Relaxed point defects in SnSi3Ge4 (P63mc)

Each is one defect in a periodic cell, named by the atoms that it adds and removes. Nearby atoms may have rearranged, and its site needn't be the most stable one. Unless it was free, the lattice is the bulk crystal's, which may come from another functional.

One Ge vacancy (Ge23Si18Sn6, charge -4), loosely relaxed in r2SCAN+rVV10:
47
Lattice="7.9789 0 -6.5985 -3.9895 6.91 -6.5985 3.9895 6.91 6.5985" pbc="T T T"
Si 4.023 9.155 -9.895
Ge 5.874 5.842 -7.497
Ge 2.081 5.925 -7.485
Ge 3.914 9.039 -7.458
Sn 0.036 4.605 -6.57
Si 3.963 4.694 -6.597
Si -1.989 8.055 -6.575
Si 5.973 8.082 -6.606
Sn 3.978 11.486 -6.556
Si 2.017 8.043 -6.277
Ge 6.089 1.099 -4.192
Ge 3.871 4.838 -4.164
Ge 5.758 8.046 -4.169
Ge 7.97 11.645 -4.175
Ge -1.925 8.111 -4.132
Ge 7.951 4.597 -3.957
Ge 0.112 4.722 -3.926
Ge 3.938 11.383 -3.914
Sn 0.653 8.818 -3.533
Si 2.027 6.255 -3.374
Si 3.576 8.904 -3.372
Si 0.009 2.312 -3.299
Sn 3.963 2.357 -3.319
Si -2.016 5.813 -3.338
Si 5.917 5.796 -3.327
Sn 7.927 9.186 -3.292
Si 5.961 12.666 -3.307
Ge 0.027 2.19 -0.88
Ge 5.869 5.814 -0.887
Ge 10.069 5.792 -0.874
Ge 2.128 5.851 -0.932
Ge 3.963 9.087 -0.924
Ge 1.893 12.73 -0.878
Ge 0.027 9.191 -0.817
Ge 4.046 2.281 -0.696
Ge 7.962 9.238 -0.662
Sn 0.026 4.638 0.005
Si 3.976 4.632 0.026
Si 10.017 8.042 -0.012
Si 5.933 8.05 0.006
Si 0.012 11.508 -0.007
Si 2.027 8.048 0.067
Ge 5.858 7.985 2.423
Ge 3.987 4.522 2.473
Ge 2.114 7.98 2.473
Si 2.047 5.708 3.303
Si 5.91 5.731 3.285

One Ge vacancy (Ge23Si18Sn6, charge -2), loosely relaxed in r2SCAN+rVV10:
47
Lattice="7.9789 0 -6.5985 -3.9895 6.91 -6.5985 3.9895 6.91 6.5985" pbc="T T T"
Si 2.01 5.819 -9.886
Si 5.964 5.795 -9.866
Si 4.19 9.179 -9.878
Ge 2.05 5.884 -7.474
Ge 5.851 5.86 -7.445
Ge 3.956 9.094 -7.447
Si 6.013 1.14 -6.594
Si 3.942 4.7 -6.586
Si -2 8.062 -6.591
Si 5.978 8.105 -6.588
Si 7.971 11.498 -6.61
Sn -0.021 4.635 -6.549
Sn 7.959 4.637 -6.544
Si 1.936 8.092 -6.534
Ge 6.173 1.135 -4.186
Ge 3.872 4.838 -4.172
Ge -1.724 8.032 -4.166
Ge 5.683 8.067 -4.173
Ge 7.959 11.686 -4.188
Ge 3.933 11.586 -3.957
Ge -0.029 4.568 -3.914
Ge 7.964 4.629 -3.924
Sn 1.217 8.387 -3.898
Sn 3.99 2.346 -3.365
Si 5.896 5.815 -3.284
Sn 7.901 9.238 -3.26
Si 1.888 5.871 -3.228
Si 3.758 9.276 -3.236
Ge -0.006 9.222 -1.002
Ge -0.004 2.208 -0.852
Ge 5.826 5.828 -0.865
Ge 10.079 5.816 -0.885
Ge 1.853 12.744 -0.878
Ge 3.956 2.364 -0.774
Ge 2.09 5.845 -0.819
Ge 3.93 9.117 -0.837
Ge 7.947 9.244 -0.636
Sn 7.962 4.63 0.014
Si 1.943 8.081 0.048
Si 5.914 8.059 0.008
Si 3.961 4.65 0.091
Ge 5.846 7.98 2.415
Ge 3.974 4.328 2.54
Ge 2.046 7.975 2.461
Si 2.086 5.703 3.295
Si 5.839 5.748 3.289
Si 3.955 9.154 3.326

One Ge vacancy (Ge23Si18Sn6, charge -3, atomic moments summing to 0.6 μB), loosely relaxed in r2SCAN+rVV10:
47
Lattice="7.9789 0 -6.5985 -3.9895 6.91 -6.5985 3.9895 6.91 6.5985" pbc="T T T"
Si 2.004 5.819 -9.896
Si 5.95 5.857 -9.895
Si 4.122 9.176 -9.902
Ge 2.053 5.885 -7.48
Ge 5.852 5.868 -7.463
Ge 3.951 9.087 -7.467
Si 6.011 1.138 -6.594
Sn -0.021 4.637 -6.552
Sn 7.956 4.639 -6.55
Si 3.949 4.699 -6.592
Si -2.005 8.068 -6.563
Si 5.987 8.114 -6.601
Si 7.968 11.493 -6.602
Si 1.96 8.088 -6.529
Ge 6.138 1.145 -4.182
Ge 3.884 4.814 -4.172
Ge 5.731 8.056 -4.177
Ge 7.967 11.684 -4.179
Ge -1.731 8.152 -4.122
Ge -0.036 4.6 -3.915
Ge 7.957 4.629 -3.923
Sn 1.285 8.391 -3.89
Ge 3.939 11.569 -3.938
Sn 3.958 2.332 -3.351
Si 5.895 5.811 -3.286
Si 3.802 9.236 -3.253
Sn 7.905 9.233 -3.27
Si 1.912 5.867 -3.242
Ge 0.001 9.222 -1.008
Ge -0.001 2.203 -0.858
Ge 5.825 5.823 -0.859
Ge 10.073 5.812 -0.883
Ge 1.846 12.751 -0.87
Ge 3.964 2.346 -0.755
Ge 2.096 5.836 -0.828
Ge 3.944 9.113 -0.841
Ge 7.947 9.242 -0.642
Sn 7.961 4.619 0.024
Si 1.95 8.08 0.035
Si 5.92 8.056 0.019
Si 3.958 4.641 0.104
Ge 5.823 7.967 2.427
Ge 2.048 7.978 2.452
Ge 3.945 4.296 2.559
Si 2.079 5.709 3.291
Si 5.817 5.72 3.296
Si 3.942 9.167 3.318

One Ge vacancy (Ge23Si18Sn6, charge -1, atomic moments summing to 0.6 μB), loosely relaxed in r2SCAN+rVV10:
47
Lattice="7.9789 0 -6.5985 -3.9895 6.91 -6.5985 3.9895 6.91 6.5985" pbc="T T T"
Si 2.021 5.82 -9.875
Si 5.967 5.796 -9.862
Si 4.17 9.175 -9.878
Ge 2.058 5.884 -7.47
Ge 3.954 9.089 -7.451
Ge 5.849 5.87 -7.448
Si 6.004 1.14 -6.596
Sn -0.016 4.63 -6.551
Sn 7.941 4.636 -6.55
Si 3.943 4.697 -6.586
Si 5.973 8.11 -6.594
Si 7.963 11.497 -6.6
Si 1.942 8.086 -6.528
Ge 6.169 1.125 -4.193
Ge 3.871 4.847 -4.175
Ge -1.764 8.03 -4.175
Ge 5.694 8.063 -4.175
Ge 7.965 11.683 -4.187
Ge 3.965 11.567 -3.955
Ge -0.036 4.568 -3.923
Ge 7.945 4.618 -3.93
Sn 1.213 8.431 -3.91
Sn 3.988 2.35 -3.369
Si 5.892 5.811 -3.277
Sn 7.902 9.235 -3.254
Si 1.88 5.872 -3.219
Si 3.781 9.264 -3.229
Ge -0.021 9.244 -1.006
Ge -0.013 2.209 -0.854
Ge 5.844 5.82 -0.854
Ge 10.075 5.818 -0.87
Ge 1.857 12.739 -0.857
Ge 3.958 2.334 -0.784
Ge 2.078 5.851 -0.811
Ge 3.937 9.113 -0.834
Ge 7.946 9.244 -0.634
Si 1.973 1.15 0.001
Si 3.959 4.621 0.049
Sn 7.966 4.616 0.022
Si 1.932 8.093 0.041
Si 5.914 8.051 0.009
Ge 5.841 7.978 2.411
Ge 4.019 4.433 2.504
Ge 2.047 7.96 2.454
Si 2.057 5.683 3.316
Si 5.91 5.757 3.321
Si 3.953 9.153 3.328

One Si vacancy (Ge24Si17Sn6, charge -4), loosely relaxed in r2SCAN+rVV10:
47
Lattice="7.9789 0 -6.5985 -3.9895 6.91 -6.5985 3.9895 6.91 6.5985" pbc="T T T"
Si 5.935 5.791 -9.911
Si 2.006 5.783 -9.8
Si 3.993 9.144 -9.847
Ge 5.858 5.843 -7.475
Ge 2.176 6.322 -7.352
Ge 3.662 8.808 -7.414
Sn 7.97 4.606 -6.605
Sn 0.187 4.684 -6.634
Si 3.889 4.727 -6.636
Si 5.886 8.111 -6.643
Sn 3.976 11.334 -6.622
Ge 2.109 7.956 -4.521
Ge 6.08 1.083 -4.202
Ge 3.94 4.725 -4.197
Ge -2.077 8.04 -4.201
Ge 5.849 8.01 -4.206
Ge 7.938 11.661 -4.181
Ge 0.011 4.629 -3.985
Ge 7.952 4.575 -3.977
Ge 3.996 11.49 -3.97
Si 5.922 5.771 -3.306
Si 2.008 5.856 -3.278
Sn 0.107 9.13 -3.283
Si 3.893 9.106 -3.297
Sn 7.957 9.212 -3.29
Sn 3.997 2.321 -3.199
Ge 0.025 2.156 -0.873
Ge 2.107 5.842 -0.865
Ge 5.891 5.789 -0.865
Ge 10.015 5.786 -0.87
Ge 4.012 9.1 -0.868
Ge 1.942 12.737 -0.846
Ge 7.978 9.264 -0.661
Ge -0.009 9.221 -0.644
Ge 4.272 2.197 -0.547
Si 2.069 1.193 -0.03
Si 3.978 4.591 -0.022
Si 5.974 8.029 -0.001
Si 9.99 8.045 -0.014
Si 2.051 8.056 0.033
Si 0.004 11.575 -0.008
Ge 3.988 4.681 2.42
Ge 2.106 7.985 2.444
Ge 5.912 8.001 2.42
Si 2.013 5.734 3.309
Si 5.944 5.76 3.313
Si 4.005 9.177 3.305

One Si vacancy (Ge24Si17Sn6, charge -2), loosely relaxed in r2SCAN+rVV10:
47
Lattice="7.9789 0 -6.5985 -3.9895 6.91 -6.5985 3.9895 6.91 6.5985" pbc="T T T"
Si 2.045 5.799 -9.863
Si 5.965 5.786 -9.912
Si 3.957 9.112 -9.883
Ge 5.907 5.778 -7.477
Ge 3.707 8.737 -7.47
Ge 2.276 6.284 -7.449
Si 3.936 4.687 -6.615
Sn 0.15 4.812 -6.591
Si 5.871 8.009 -6.603
Sn 3.899 11.288 -6.592
Ge 2.13 7.976 -4.526
Ge 6.033 1.091 -4.248
Ge 3.956 4.722 -4.179
Ge -2.072 8.034 -4.189
Ge 5.84 8.005 -4.181
Ge 7.974 11.657 -4.193
Ge 0.048 4.653 -3.962
Ge 3.989 11.488 -3.95
Ge 7.953 4.58 -3.937
Si 5.925 5.77 -3.29
Si 2.05 5.877 -3.261
Sn 0.115 9.144 -3.299
Si 3.906 9.127 -3.264
Sn 7.951 9.219 -3.3
Sn 3.984 2.326 -3.182
Ge 0.014 2.153 -0.892
Ge 10.018 5.736 -0.881
Ge 5.86 5.797 -0.861
Ge 1.915 12.77 -0.877
Ge 2.117 5.875 -0.848
Ge 4.023 9.207 -0.844
Ge -0.05 9.224 -0.673
Ge 7.945 9.242 -0.688
Ge 4.264 2.207 -0.532
Si 2.03 1.194 -0.021
Sn 0.024 4.587 0.032
Si 3.954 4.593 -0.008
Si 5.946 8.03 0.012
Si 9.963 8.004 -0.047
Si 0.004 11.553 -0.002
Si 2.01 8.106 0.05
Ge 3.989 4.689 2.421
Ge 5.912 8.009 2.42
Ge 2.096 7.995 2.451
Si 2.021 5.74 3.311
Si 5.946 5.774 3.301
Si 4.01 9.19 3.289

One Si vacancy (Ge24Si17Sn6, charge -3, atomic moments summing to 0.6 μB), loosely relaxed in r2SCAN+rVV10:
47
Lattice="7.9789 0 -6.5985 -3.9895 6.91 -6.5985 3.9895 6.91 6.5985" pbc="T T T"
Si 5.951 5.788 -9.913
Si 3.973 9.125 -9.872
Si 2.025 5.786 -9.834
Ge 5.881 5.808 -7.477
Ge 2.231 6.298 -7.405
Ge 3.694 8.781 -7.448
Si 3.916 4.701 -6.626
Sn 0.167 4.755 -6.609
Si 5.879 8.055 -6.618
Sn 3.936 11.318 -6.605
Ge 2.123 7.969 -4.523
Ge 6.053 1.083 -4.224
Ge 3.947 4.724 -4.189
Ge -2.071 8.037 -4.195
Ge 5.845 8.006 -4.188
Ge 7.957 11.658 -4.188
Ge 0.033 4.643 -3.97
Ge 7.953 4.577 -3.957
Ge 3.992 11.487 -3.958
Si 5.922 5.768 -3.298
Si 2.03 5.869 -3.268
Sn 0.113 9.136 -3.293
Si 3.9 9.116 -3.279
Sn 7.954 9.215 -3.295
Sn 3.99 2.325 -3.189
Ge 0.016 2.154 -0.883
Ge 5.873 5.796 -0.862
Ge 10.017 5.758 -0.877
Ge 2.111 5.858 -0.855
Ge 4.016 9.161 -0.853
Ge 1.927 12.756 -0.862
Ge -0.034 9.223 -0.661
Ge 7.96 9.248 -0.675
Ge 4.269 2.201 -0.538
Si 2.049 1.196 -0.026
Sn 0.007 4.596 0.013
Si 3.966 4.592 -0.015
Si 5.959 8.031 0.008
Si 9.975 8.021 -0.03
Si 2.027 8.083 0.04
Si 0.004 11.563 -0.006
Ge 3.989 4.685 2.421
Ge 2.1 7.992 2.447
Ge 5.914 8.006 2.422
Si 2.017 5.737 3.307
Si 5.945 5.767 3.307
Si 4.008 9.183 3.296

One Si vacancy (Ge24Si17Sn6, charge -1, atomic moments summing to 0.6 μB), relaxed in r2SCAN+rVV10:
47
Lattice="7.9789 0 -6.5985 -3.9895 6.91 -6.5985 3.9895 6.91 6.5985" pbc="T T T"
Si 2.053 5.781 -9.878
Si 5.97 5.773 -9.893
Si 3.957 9.108 -9.88
Ge 5.923 5.767 -7.458
Ge 2.304 6.246 -7.48
Ge 3.746 8.708 -7.467
Si 3.963 4.67 -6.601
Sn 0.155 4.816 -6.616
Si 5.902 8 -6.6
Sn 3.909 11.266 -6.593
Ge 2.084 8.044 -4.49
Ge 6.049 1.076 -4.242
Ge 3.967 4.721 -4.162
Ge -2.085 8.013 -4.17
Ge 5.842 7.997 -4.184
Ge 7.988 11.652 -4.191
Ge 0.033 4.632 -3.987
Ge 3.991 11.5 -3.958
Ge 7.958 4.58 -3.928
Si 5.929 5.775 -3.274
Si 2.025 5.87 -3.322
Sn 0.073 9.169 -3.282
Si 3.921 9.151 -3.294
Sn 7.95 9.215 -3.3
Sn 4.013 2.301 -3.167
Ge -0.002 2.149 -0.897
Ge 10.021 5.728 -0.876
Ge 2.103 5.901 -0.89
Ge 4.026 9.211 -0.86
Ge 1.913 12.763 -0.881
Ge 5.882 5.801 -0.847
Ge -0.047 9.237 -0.667
Ge 7.955 9.237 -0.685
Ge 4.152 2.25 -0.501
Si 1.989 1.17 0.002
Sn 0.051 4.58 0.031
Si 3.953 4.639 -0.005
Si 5.959 8.043 0.012
Si 9.964 7.995 -0.04
Si 2.015 8.122 0.027
Si 0.01 11.559 0.003
Ge 3.974 4.71 2.422
Ge 2.093 7.995 2.433
Ge 5.914 8.01 2.433
Si 2.013 5.752 3.315
Si 5.945 5.774 3.298
Si 4.006 9.182 3.285

One Sn vacancy (Ge24Si18Sn5, charge -4), loosely relaxed in r2SCAN+rVV10:
47
Lattice="7.9789 0 -6.5985 -3.9895 6.91 -6.5985 3.9895 6.91 6.5985" pbc="T T T"
Si 2.029 5.777 -9.898
Si 5.97 5.776 -9.808
Ge 2.168 5.813 -7.483
Ge 4.035 9.067 -7.475
Ge 6.36 5.576 -7.342
Si 6.144 1.242 -6.629
Sn 0.011 4.622 -6.628
Si 4.152 4.699 -6.616
Si 5.995 7.908 -6.627
Si 2.033 8.042 -6.601
Sn 4.009 11.527 -6.589
Ge 7.968 4.588 -4.368
Ge 6.111 1.105 -4.193
Ge 3.978 4.757 -4.176
Ge -2.126 7.982 -4.183
Ge 2.077 7.95 -4.173
Ge 5.885 7.959 -4.195
Ge 8.002 11.642 -4.17
Ge -0.014 4.598 -4.022
Ge 3.979 11.512 -3.958
Sn 3.987 2.305 -3.282
Si 7.984 2.333 -3.304
Si 6.012 5.712 -3.305
Si 9.914 5.73 -3.324
Si 3.983 9.138 -3.306
Sn -0.021 9.207 -3.28
Sn 7.977 9.191 -3.281
Si -0.022 2.283 -3.19
Si 1.988 5.735 -3.199
Ge 5.823 5.788 -0.876
Ge 10.099 5.88 -0.899
Ge 3.935 9.06 -0.882
Ge 1.877 12.792 -0.882
Ge 0.02 2.75 -0.714
Ge 1.573 5.518 -0.726
Ge 3.959 2.313 -0.64
Ge 0.002 9.191 -0.639
Ge 7.998 9.229 -0.638
Si 1.862 1.238 -0.018
Si 3.841 4.683 -0.038
Si 1.998 7.894 -0.034
Si 5.946 8.042 -0.006
Si 0.001 11.561 -0.005
Ge 3.953 4.734 2.399
Ge 2.124 7.988 2.415
Ge 5.845 8.036 2.421
Si 5.921 5.788 3.289

One Sn vacancy (Ge24Si18Sn5, charge -2), loosely relaxed in r2SCAN+rVV10:
47
Lattice="7.9789 0 -6.5985 -3.9895 6.91 -6.5985 3.9895 6.91 6.5985" pbc="T T T"
Si 2.044 5.785 -9.903
Si 5.983 5.791 -9.808
Ge 2.209 5.786 -7.495
Ge 4.02 9.083 -7.467
Ge 6.392 5.652 -7.352
Si 6.136 1.288 -6.603
Si 4.172 4.67 -6.592
Si 5.965 7.944 -6.605
Si 2.027 8.018 -6.588
Si 7.971 11.567 -6.584
Ge 7.962 4.589 -4.387
Ge 6.122 1.113 -4.187
Ge 3.999 4.743 -4.163
Ge -2.128 7.986 -4.183
Ge 2.064 7.973 -4.165
Ge 5.877 7.96 -4.184
Ge 8.01 11.643 -4.16
Ge -0.038 4.591 -4.061
Ge 3.977 11.514 -3.952
Sn 3.993 2.29 -3.287
Si 7.997 2.347 -3.292
Si 1.976 5.73 -3.265
Si 6.026 5.724 -3.294
Si 9.913 5.739 -3.298
Si 3.981 9.142 -3.304
Sn -0.031 9.213 -3.267
Sn 7.971 9.199 -3.282
Si 0.004 2.294 -3.203
Ge 5.783 5.803 -0.881
Ge 10.093 5.928 -0.884
Ge 3.921 9.001 -0.9
Ge 1.878 12.775 -0.901
Ge 1.654 5.546 -0.828
Ge 3.975 2.268 -0.654
Ge 0.115 2.74 -0.743
Ge 8.005 9.236 -0.658
Ge -0.031 9.216 -0.637
Sn 3.997 11.479 -0.06
Si 1.883 1.194 -0.011
Si 3.811 4.61 0.007
Sn 7.956 4.639 0.026
Si 1.925 7.886 0.013
Si 5.928 8.033 0.005
Ge 3.935 4.733 2.421
Ge 2.11 7.982 2.445
Ge 5.846 8.03 2.412
Si 5.921 5.79 3.283

One Sn vacancy (Ge24Si18Sn5, charge -3, atomic moments summing to 0.6 μB), loosely relaxed in r2SCAN+rVV10:
47
Lattice="7.9789 0 -6.5985 -3.9895 6.91 -6.5985 3.9895 6.91 6.5985" pbc="T T T"
Si 2.036 5.779 -9.9
Si 5.971 5.781 -9.807
Ge 2.187 5.795 -7.487
Ge 4.026 9.077 -7.471
Ge 6.383 5.616 -7.346
Si 6.144 1.272 -6.617
Si 4.166 4.686 -6.605
Si 5.979 7.929 -6.617
Si 2.03 8.029 -6.597
Si 7.973 11.567 -6.597
Ge 7.966 4.588 -4.374
Ge 6.117 1.107 -4.19
Ge 3.989 4.746 -4.169
Ge -2.127 7.981 -4.182
Ge 2.071 7.961 -4.17
Ge 5.88 7.962 -4.189
Ge 8.005 11.642 -4.168
Ge -0.032 4.592 -4.042
Ge 3.978 11.512 -3.952
Sn 3.99 2.293 -3.286
Si 7.989 2.337 -3.3
Si 6.017 5.718 -3.302
Si 9.912 5.734 -3.309
Si 3.98 9.139 -3.305
Sn -0.027 9.207 -3.277
Sn 7.973 9.195 -3.281
Si -0.009 2.287 -3.198
Si 1.978 5.727 -3.242
Ge 5.801 5.798 -0.88
Ge 10.091 5.909 -0.888
Ge 3.927 9.027 -0.89
Ge 1.877 12.783 -0.891
Ge 1.64 5.548 -0.786
Ge 0.074 2.75 -0.732
Ge 3.965 2.286 -0.647
Ge -0.02 9.208 -0.641
Ge 8.003 9.234 -0.647
Si 1.872 1.215 -0.013
Si 3.833 4.64 -0.009
Sn 7.973 4.63 0.02
Si 1.955 7.902 -0.003
Si 5.938 8.038 0
Sn 3.997 11.501 -0.045
Ge 3.944 4.734 2.416
Ge 2.118 7.985 2.435
Ge 5.846 8.031 2.418
Si 5.922 5.787 3.287

One interstitial Ge atom (Ge25Si18Sn6, charge +2), loosely relaxed in r2SCAN+rVV10:
49
Lattice="7.9789 0 -6.5985 -3.9895 6.91 -6.5985 3.9895 6.91 6.5985" pbc="T T T"
Si 5.966 5.789 -9.871
Si 4.054 9.168 -9.856
Si 2.037 5.706 -9.844
Ge 2.099 5.886 -7.458
Ge 5.931 5.875 -7.451
Ge 4.04 9.131 -7.441
Si 6.071 1.111 -6.58
Si 4 4.703 -6.588
Si -1.963 8.062 -6.562
Si 2.072 8.096 -6.574
Si 6.004 8.092 -6.552
Sn 0.054 4.644 -6.536
Sn 4.059 11.551 -6.546
Ge 6.006 3.474 -5.286
Ge -2.043 8.011 -4.163
Ge 5.907 8.044 -4.151
Ge 2.12 8.052 -4.167
Ge 6.135 1.03 -4.121
Ge 3.94 4.802 -4.128
Ge 8 11.646 -4.148
Ge 0.013 4.629 -3.925
Ge 8.045 4.653 -3.905
Ge 3.999 11.527 -3.935
Si 0.038 2.293 -3.265
Si 5.965 5.828 -3.258
Si 1.978 5.856 -3.262
Si 4.012 9.193 -3.261
Sn 8.014 9.224 -3.257
Sn 3.978 2.297 -3.24
Sn 0.02 9.238 -3.243
Ge 0.068 2.202 -0.855
Ge 10.148 5.793 -0.867
Ge 2.259 5.925 -0.881
Ge 4.03 9.146 -0.854
Ge 5.954 5.842 -0.847
Ge 1.943 12.754 -0.846
Ge 4.032 2.342 -0.629
Ge 0.039 9.238 -0.635
Ge 7.988 9.224 -0.643
Sn 0.168 4.703 -0.043
Si 4.074 4.671 0.031
Si 2.08 8.113 0.045
Si 5.972 8.068 0.035
Si 0.069 11.566 0.04
Ge 4.033 4.74 2.436
Ge 2.141 8.041 2.446
Ge 5.889 7.997 2.436
Si 2.111 5.827 3.334
Si 5.977 5.786 3.345

One interstitial Ge atom (Ge25Si18Sn6, charge -2), loosely relaxed in r2SCAN+rVV10:
49
Lattice="7.9789 0 -6.5985 -3.9895 6.91 -6.5985 3.9895 6.91 6.5985" pbc="T T T"
Si 5.939 5.667 -9.868
Si 3.994 9.188 -9.888
Ge 2.103 5.858 -7.466
Ge 5.833 5.857 -7.483
Ge 3.984 9.203 -7.488
Si 2.031 8.104 -6.613
Si 5.932 8.101 -6.628
Si 6.008 1.198 -6.511
Sn -0.003 4.668 -6.543
Si 3.98 4.676 -6.528
Ge 6.583 3.946 -4.409
Ge 2.049 8.016 -4.195
Ge 5.833 8.022 -4.209
Ge 7.984 11.588 -4.17
Ge 6.083 0.972 -4.119
Ge 3.805 4.81 -4.134
Ge -2.093 7.894 -4.079
Ge 4.046 11.462 -3.956
Ge -0.054 4.552 -3.921
Sn 4.017 2.356 -3.251
Si 1.87 5.837 -3.281
Si 5.787 5.844 -3.278
Si 3.961 9.134 -3.285
Sn 7.965 9.164 -3.273
Sn -0.031 9.291 -3.297
Si 6.017 12.573 -3.272
Si 2.166 12.749 -3.223
Ge -0.016 2.225 -0.871
Ge 2.107 5.897 -0.903
Ge 5.862 5.891 -0.891
Ge 10.103 5.897 -0.851
Ge 3.983 9.148 -0.864
Ge 1.906 12.836 -0.824
Ge -0.004 9.269 -0.665
Ge 3.974 2.389 -0.619
Ge 7.97 9.255 -0.637
Sn -0.004 4.676 -0.016
Sn 7.984 4.701 0.013
Si 2.026 8.094 0.008
Si 5.951 8.093 0.029
Si 0.014 11.606 0.018
Si 1.96 1.238 0.108
Si 3.988 4.734 0.06
Ge 1.432 3.955 2.149
Ge 2.117 8.003 2.416
Ge 5.925 8.026 2.431
Ge 4.221 4.882 2.476
Si 4.004 9.125 3.32
Si 2.221 5.829 3.352

One interstitial Ge atom (Ge25Si18Sn6, charge +1, atomic moments summing to 0.5 μB), loosely relaxed in r2SCAN+rVV10:
49
Lattice="7.9789 0 -6.5985 -3.9895 6.91 -6.5985 3.9895 6.91 6.5985" pbc="T T T"
Si 5.969 5.803 -9.861
Si 4.054 9.186 -9.869
Si 2.023 5.715 -9.84
Ge 2.131 5.89 -7.456
Ge 4.038 9.126 -7.453
Ge 5.93 5.856 -7.449
Si 6.056 1.122 -6.582
Si 4.008 4.658 -6.57
Si -1.968 8.063 -6.563
Si 2.064 8.098 -6.58
Si 5.994 8.077 -6.563
Sn 4.068 11.55 -6.557
Sn 0.073 4.655 -6.541
Ge 5.997 3.467 -5.262
Ge -2.04 8.02 -4.159
Ge 5.91 8.031 -4.163
Ge 2.122 8.052 -4.172
Ge 6.148 1.024 -4.121
Ge 3.911 4.794 -4.139
Ge 7.997 11.652 -4.13
Ge 0.006 4.642 -3.925
Ge 8.065 4.653 -3.914
Ge 3.997 11.518 -3.939
Si 0.046 2.304 -3.267
Si 5.963 5.807 -3.278
Si 1.972 5.863 -3.257
Si 4.021 9.183 -3.272
Sn 8.006 9.217 -3.254
Sn 3.985 2.293 -3.244
Sn 0.027 9.249 -3.243
Ge 0.062 2.213 -0.854
Ge 5.949 5.825 -0.862
Ge 10.167 5.808 -0.858
Ge 2.246 5.928 -0.876
Ge 4.025 9.149 -0.859
Ge 1.946 12.751 -0.844
Ge 4.029 2.341 -0.63
Ge 0.031 9.242 -0.628
Ge 7.968 9.214 -0.641
Sn 0.169 4.704 -0.015
Si 4.068 4.673 0.027
Si 5.96 8.047 0.023
Si 2.076 8.119 0.052
Si 0.068 11.571 0.057
Ge 4.036 4.753 2.435
Ge 5.891 7.995 2.43
Ge 2.154 8.057 2.454
Si 5.981 5.786 3.341
Si 2.125 5.845 3.35

One interstitial Ge atom (Ge25Si18Sn6, charge -1, atomic moments summing to 0.5 μB), loosely relaxed in r2SCAN+rVV10:
49
Lattice="7.9789 0 -6.5985 -3.9895 6.91 -6.5985 3.9895 6.91 6.5985" pbc="T T T"
Si 5.938 5.694 -9.862
Si 3.983 9.118 -9.894
Ge 5.816 5.881 -7.47
Ge 3.975 9.188 -7.483
Ge 2.102 5.848 -7.45
Si 2.027 8.091 -6.604
Si 5.932 8.114 -6.606
Si 6.009 1.196 -6.525
Sn -0.001 4.664 -6.529
Si 3.982 4.673 -6.516
Ge 6.615 3.96 -4.466
Ge 2.059 8.015 -4.189
Ge 5.844 8.036 -4.193
Ge 7.987 11.609 -4.169
Ge 6.047 0.98 -4.124
Ge 3.812 4.818 -4.114
Ge -2.066 7.91 -4.121
Ge 4.05 11.474 -3.959
Ge -0.051 4.556 -3.91
Si 1.874 5.837 -3.268
Si 5.799 5.848 -3.274
Si 3.961 9.151 -3.277
Sn 7.971 9.186 -3.263
Sn -0.014 9.286 -3.29
Si 6.023 12.581 -3.255
Sn 3.993 2.363 -3.248
Si 2.158 12.747 -3.23
Ge -0.012 2.214 -0.881
Ge 2.126 5.907 -0.886
Ge 5.861 5.876 -0.878
Ge 10.102 5.891 -0.853
Ge 3.98 9.149 -0.855
Ge 1.913 12.818 -0.831
Ge -0.007 9.27 -0.662
Ge 3.978 2.376 -0.621
Ge 7.97 9.256 -0.634
Sn -0.002 4.681 -0.076
Sn 7.988 4.695 0.011
Si 2.02 8.104 0.02
Si 5.952 8.089 0.023
Si 0.017 11.608 0.015
Si 1.964 1.225 0.076
Si 3.99 4.715 0.067
Ge 1.406 3.95 2.126
Ge 2.105 8.005 2.419
Ge 5.918 8.028 2.427
Ge 4.211 4.869 2.486
Si 3.995 9.123 3.315
Si 2.211 5.83 3.351

One interstitial Si atom (Ge24Si19Sn6, charge +2), relaxed in r2SCAN+rVV10:
49
Lattice="7.9789 0 -6.5985 -3.9895 6.91 -6.5985 3.9895 6.91 6.5985" pbc="T T T"
Si 3.954 6.908 -9.092
Ge 2.093 5.8 -7.488
Ge 5.9 5.826 -7.471
Ge 4.006 9.127 -7.487
Si 4.005 4.623 -6.601
Si 2.029 8.051 -6.615
Si 6.008 8.083 -6.623
Ge 6.052 1.08 -4.202
Ge 3.985 4.726 -4.193
Ge -2.071 8.026 -4.187
Ge 2.092 7.958 -4.213
Ge 5.888 8.041 -4.219
Ge 7.952 11.592 -4.204
Ge 0.06 4.538 -4.011
Ge 7.943 4.714 -4.02
Ge 3.85 11.439 -4.024
Si 5.885 12.592 -3.365
Sn 3.969 2.311 -3.261
Si 7.963 2.368 -3.344
Si -1.965 5.717 -3.331
Si 2.014 5.754 -3.322
Si 5.927 5.819 -3.33
Si 3.965 9.127 -3.324
Sn 0.037 9.24 -3.288
Sn 8.001 9.173 -3.27
Ge 0.026 2.182 -0.908
Ge 2.109 5.836 -0.923
Ge 10.087 5.807 -0.912
Ge 5.872 5.853 -0.924
Ge 4.015 9.074 -0.919
Ge 1.891 12.751 -0.904
Ge 3.995 2.324 -0.653
Ge 0.054 9.234 -0.674
Ge 8.007 9.202 -0.664
Si 1.977 1.143 -0.011
Sn 0.051 4.599 -0.025
Si 3.999 4.67 -0.028
Sn 7.965 4.661 -0.028
Si 2.063 8.043 -0.017
Si 10.046 8.028 -0.035
Si 5.985 8.057 -0.017
Sn 3.957 11.486 -0.023
Si 0.016 11.574 -0.027
Ge 3.949 4.744 2.378
Ge 2.115 7.997 2.389
Ge 5.911 7.984 2.384
Si 2.004 5.779 3.28
Si 5.892 5.776 3.287
Si 4.02 9.136 3.279
